Relaxed crystal structures

Be7SiN6 (R-3m), relaxed in r2SCAN:
{"group": "R-3m", "cell": {"a": 5.702, "c": 21.712}, "sites": [["Si", "6c", 0, 0, 0.1319], ["Be", "18h", 0.4954, 0.5046, 0.1225], ["Be", "6c", 0, 0, 0.2965], ["Be", "18h", 0.4994, 0.5006, 0.2993], ["N", "3a", 0, 0, 0], ["N", "9e", 0.5, 0, 0], ["N", "6c", 0, 0, 0.2149], ["N", "18h", 0.4999, 0.5001, 0.2215]]}

Be7SiN6 (C222), relaxed in r2SCAN:
{"group": "C222", "cell": {"a": 12.019, "b": 4.042, "c": 4.09}, "sites": [["Si", "2a", 0, 0, 0], ["Be", "2c", 0.5, 0, 0.5], ["Be", "4e", 0.3274, 0, 0], ["Be", "4f", 0.1569, 0, 0.5], ["Be", "4f", 0.33, 0, 0.5], ["N", "8l", 0.0854, 0.2579, 0.2524], ["N", "4k", 0.25, 0.25, 0.7235]]}

Be7SiN6 (P42/nnm), relaxed in r2SCAN:
{"group": "P4_2/nnm", "origin": 1, "cell": {"a": 4.089, "c": 11.886}, "sites": [["Si", "2a", 0, 0, 0], ["Be", "2b", 0, 0, 0.5], ["Be", "4g", 0, 0, 0.3106], ["Be", "8h", 0, 0.5, 0.1564], ["N", "8m", 0.2571, 0.2571, 0.0846], ["N", "4f", 0.75, 0.75, 0.75]]}

Be7SiN6 (P-3m1), relaxed in r2SCAN:
{"group": "P-3m1", "cell": {"a": 5.68, "c": 7.313}, "sites": [["Si", "2d", "1/3", "2/3", 0.6022], ["Be", "6i", 0.162, 0.838, 0.3738], ["Be", "2d", "1/3", "2/3", 0.1078], ["Be", "6i", 0.8337, 0.1663, 0.1021], ["N", "1a", 0, 0, 0], ["N", "3e", 0.5, 0, 0], ["N", "2d", "1/3", "2/3", 0.357], ["N", "6i", 0.8337, 0.1663, 0.3361]]}

Ga7AsN6 (R3), relaxed in r2SCAN:
{"group": "R3", "cell": {"a": 8.704, "c": 8.077}, "sites": [["As", "3a", 0, 0, 0], ["Ga", "3a", 0, 0, 0.2876], ["Ga", "9b", 0.2138, 0.941, 0.8989], ["Ga", "9b", 0.5718, 0.863, 0.2552], ["N", "9b", 0.4312, 0.138, 0.9903], ["N", "9b", 0.569, 0.86, 0.0108]]}

Be7SiN6 (Pmm2), relaxed in r2SCAN:
{"group": "Pmm2", "cell": {"a": 2.818, "b": 8.546, "c": 4.132}, "sites": [["Si", "1a", 0, 0, 0], ["Be", "1d", 0.5, 0.5, -0.0748], ["Be", "2g", 0, 0.3093, -0.0547], ["Be", "2h", 0.5, 0.1557, 0.4839], ["Be", "2g", 0, 0.3579, 0.4436], ["N", "2g", 0, 0.1685, 0.2385], ["N", "1b", 0, 0.5, 0.154], ["N", "1c", 0.5, 0, 0.7498], ["N", "2h", 0.5, 0.332, 0.6955]]}

Be7GeN6 (C222), relaxed in r2SCAN:
{"group": "C222", "cell": {"a": 12.192, "b": 4.091, "c": 4.142}, "sites": [["Ge", "2a", 0, 0, 0], ["Be", "2c", 0.5, 0, 0.5], ["Be", "4e", 0.3261, 0, 0], ["Be", "4f", 0.1583, 0, 0.5], ["Be", "4f", 0.3286, 0, 0.5], ["N", "8l", 0.0886, 0.2668, 0.2614], ["N", "4k", 0.25, 0.25, 0.7242]]}

Be7SiN6 (P-4m2), relaxed in r2SCAN:
{"group": "P-4m2", "cell": {"a": 2.895, "c": 12.114}, "sites": [["Si", "1a", 0, 0, 0], ["Be", "2f", 0.5, 0.5, 0.1638], ["Be", "2e", 0, 0, 0.3177], ["Be", "2f", 0.5, 0.5, 0.3466], ["Be", "1d", 0, 0, 0.5], ["N", "2g", 0, 0.5, 0.0816], ["N", "2g", 0, 0.5, 0.7454], ["N", "2g", 0, 0.5, 0.4098]]}
